Relaxed structures from a DFT study of the reaction O-H* + Hf(MeCp)2Me(OMe) → O-Hf(MeCp)Me(OMe)* + MeCpH (first ligand exchange) on α-cristobalite SiO2(101) with 4.9 single silanols per nm²

They can include metastable forms and reference structures, such as a clean host or a free molecule. Learned potentials proposed many of the starting structures, and made any amorphous part.

A slab (C8H28HfO65Si32), relaxed in r2SCAN+rVV10 with the first 40 atoms held:
134
Lattice="12.8567 0 0 -2.0524 12.6918 0 0 0 27.5" pbc="T T F"
H 7.08 2.814 6
H 3.353 5.987 6
H -0.375 9.16 6
H 8.755 12.333 6
H 1.73 0.184 6.474
H 10.859 3.357 6.474
H 7.132 6.53 6.474
H 3.405 9.703 6.474
O 5.86 1.102 7.332
O 2.133 4.275 7.332
O 11.262 7.448 7.332
O 7.535 10.621 7.332
Si 6.589 2.542 7.355
Si 2.862 5.715 7.355
Si -0.866 8.888 7.355
Si 8.264 12.061 7.355
Si 2.254 0.294 7.843
O 9.266 0.518 7.774
Si 11.383 3.467 7.843
O 5.539 3.691 7.774
Si 7.656 6.64 7.843
O 1.812 6.864 7.774
Si 3.929 9.813 7.843
O 10.942 10.037 7.774
O 0 2.816 7.898
O 9.129 5.989 7.898
O 5.402 9.162 7.898
O 1.675 12.335 7.898
Si 5.232 0.017 8.345
O 2.383 1.84 8.29
Si 1.505 3.19 8.345
O 11.512 5.013 8.29
Si 10.634 6.363 8.345
O 7.785 8.186 8.29
Si 6.907 9.536 8.345
O 4.058 11.358 8.29
O 7.806 2.577 8.414
O 4.078 5.75 8.414
O 0.351 8.923 8.414
O 9.48 12.096 8.414
Si 9.108 1.719 8.852
O 10.407 2.678 8.865
Si 5.378 4.893 8.853
O 6.68 5.848 8.863
Si 1.65 8.064 8.853
O 2.952 9.02 8.863
Si 10.776 11.237 8.851
O -0.775 12.189 8.865
O 5.227 0.634 9.842
O 1.526 3.84 9.818
O 10.663 7.008 9.823
O 6.945 10.185 9.818
O 1.466 7.479 10.349
O 10.536 10.664 10.34
O 8.934 1.148 10.354
O 5.2 4.326 10.356
O 0.121 2.143 11.241
O 9.216 5.34 11.235
O 5.468 8.531 11.216
Si 4.594 0.418 11.314
Si 0.872 3.579 11.263
Si 9.997 6.758 11.264
Si 6.267 9.941 11.253
O 1.741 11.704 11.332
O -0.17 4.768 11.605
O 8.972 7.958 11.602
O 5.259 11.155 11.584
O 3.608 1.646 11.675
Si 9.425 1.359 11.884
Si 5.687 4.549 11.886
Si 1.939 7.69 11.883
Si 11.059 10.841 11.862
O -0.336 10.183 12.009
O 10.897 0.751 12.129
O 7.154 3.929 12.139
O 3.419 7.089 12.131
O 5.814 6.121 12.246
O 9.536 2.926 12.26
O 2.048 9.25 12.269
O -1.649 12.4 12.261
O 5.786 0.434 12.412
Si 12.451 1.102 12.376
O 2.036 3.634 12.379
Si 8.703 4.3 12.374
O 11.157 6.773 12.393
Si 4.962 7.486 12.352
O 7.42 9.945 12.388
Si 1.177 10.61 12.394
Si -0.382 5.902 12.743
Si 8.741 9.082 12.745
Si 5.059 12.265 12.749
O 8.372 0.584 12.836
Si 3.36 2.798 12.794
O 0.897 6.888 12.831
O 10.017 10.07 12.837
O 4.639 3.792 12.854
O -0.176 1.784 13.838
O 8.929 4.982 13.84
O 5.188 8.187 13.814
O 1.285 11.19 13.88
H 0.731 1.761 14.174
O 2.987 2.19 14.242
H 9.835 4.938 14.175
O -0.732 5.198 14.172
H 6.095 8.149 14.15
O 8.381 8.358 14.162
H 4.995 10.562 14.176
O 4.839 11.514 14.177
H 8.759 7.486 14.32
H -0.318 4.348 14.358
H 3.639 1.668 14.762
H 6.063 2.073 14.951
H 3.525 9.071 15.324
O 4.725 0.67 15.649
Hf 1.777 11.638 15.716
H 1.501 0.41 15.8
C 5.885 1.453 15.835
H 6.756 0.811 15.987
H 1.046 8.63 16.236
C 3.062 9.568 16.165
H -0.947 11.5 16.422
C -0.2 12.3 16.46
H 5.76 2.108 16.702
C 1.759 9.328 16.652
H 4.627 11.009 16.84
C 3.644 10.581 16.973
H 1.853 0.005 17.479
C 1.536 10.193 17.752
C 2.708 10.964 17.963
H 0.627 10.265 18.329
H 3.713 12.689 18.749
C 2.91 12.002 19.019
H 2.004 12.585 19.189
H 3.18 11.537 19.971

A slab (C8H28HfO65Si32), relaxed in r2SCAN+rVV10 with the first 40 atoms held:
134
Lattice="12.8567 0 0 -2.0524 12.6918 0 0 0 27.5" pbc="T T F"
H 7.08 2.814 6
H 3.353 5.987 6
H -0.375 9.16 6
H 8.755 12.333 6
H 1.73 0.184 6.474
H 10.859 3.357 6.474
H 7.132 6.53 6.474
H 3.405 9.703 6.474
O 5.86 1.102 7.332
O 2.133 4.275 7.332
O 11.262 7.448 7.332
O 7.535 10.621 7.332
Si 6.589 2.542 7.355
Si 2.862 5.715 7.355
Si -0.866 8.888 7.355
Si 8.264 12.061 7.355
Si 2.254 0.294 7.843
O 9.266 0.518 7.774
Si 11.383 3.467 7.843
O 5.539 3.691 7.774
Si 7.656 6.64 7.843
O 1.812 6.864 7.774
Si 3.929 9.813 7.843
O 10.942 10.037 7.774
O 0 2.816 7.898
O 9.129 5.989 7.898
O 5.402 9.162 7.898
O 1.675 12.335 7.898
Si 5.232 0.017 8.345
O 2.383 1.84 8.29
Si 1.505 3.19 8.345
O 11.512 5.013 8.29
Si 10.634 6.363 8.345
O 7.785 8.186 8.29
Si 6.907 9.536 8.345
O 4.058 11.358 8.29
O 7.806 2.577 8.414
O 4.078 5.75 8.414
O 0.351 8.923 8.414
O 9.48 12.096 8.414
Si 9.108 1.721 8.849
Si 1.647 8.064 8.85
Si 10.776 11.237 8.843
O 10.409 2.677 8.865
Si 5.376 4.893 8.853
O 6.681 5.846 8.865
O 2.953 9.018 8.865
O -0.773 12.188 8.866
O 5.254 0.629 9.837
O 1.537 3.835 9.825
O 10.69 7.002 9.821
O 6.927 10.154 9.844
O 1.427 7.482 10.336
O 10.536 10.64 10.32
O 8.94 1.15 10.35
O 5.184 4.326 10.355
O 9.306 5.287 11.237
Si 4.699 0.368 11.326
O 0.255 2.094 11.282
Si 0.954 3.551 11.3
Si 10.083 6.708 11.28
O 5.584 8.451 11.31
Si 6.366 9.865 11.329
O 1.933 11.617 11.403
O 3.655 1.536 11.712
O -0.108 4.697 11.699
O 9.037 7.88 11.651
Si 2.008 7.619 11.839
O -0.22 10.116 11.816
Si -1.685 10.788 11.797
O 5.34 11.035 11.773
Si 9.52 1.322 11.853
Si 5.742 4.48 11.867
O 3.481 6.964 11.908
O 10.993 0.692 12.003
O 7.222 3.844 11.994
O -1.536 12.339 12.214
O 9.608 2.874 12.296
Si 8.752 4.239 12.341
O 5.859 6.023 12.33
O 2.156 9.166 12.289
O 5.931 0.451 12.374
Si 12.534 1.021 12.352
O 2.16 3.598 12.377
O 11.258 6.722 12.383
Si 4.976 7.378 12.365
O 7.567 9.867 12.414
Si 1.249 10.507 12.369
O 8.527 0.516 12.837
Si 3.444 2.719 12.799
Si -0.284 5.872 12.809
O 1.012 6.831 12.834
Si 8.901 9.032 12.778
O 10.188 10.01 12.822
Si 5.169 12.257 12.816
O 4.76 3.66 12.856
O 8.952 4.846 13.837
O -0.226 1.608 13.862
O 5.051 7.953 13.878
O 1.057 11.017 13.882
H 8.62 5.731 14.026
H 4.784 8.86 14.044
H 0.651 1.834 14.193
O 8.742 8.312 14.23
O 3.094 2.107 14.261
H 6.956 2.524 14.283
O -0.463 5.285 14.305
O 4.881 11.735 14.317
H 1.682 11.545 14.405
H 11.581 4.798 14.474
H 3.626 1.369 14.602
H 9.411 8.52 14.884
C 7.046 2.234 15.321
H 9.054 1.282 15.409
O 2.25 12.637 15.693
C 8.152 1.587 15.919
Hf 4.213 12.671 15.906
H 0.241 12.35 16.044
H 5.094 2.894 16.173
C 6.058 2.427 16.324
C 3.177 0.031 16.565
H 3.006 1.07 16.856
H 3.959 10.279 17.205
C 7.836 1.364 17.281
C 6.544 1.895 17.541
C 4.473 11.196 17.523
H 1.291 12.117 17.459
H 5.514 10.928 17.726
H 8.465 0.875 18.01
H 4.028 11.504 18.475
H 4.764 1.835 18.753
C 5.847 1.915 18.863
H 6.049 2.855 19.384
H 6.188 1.103 19.505
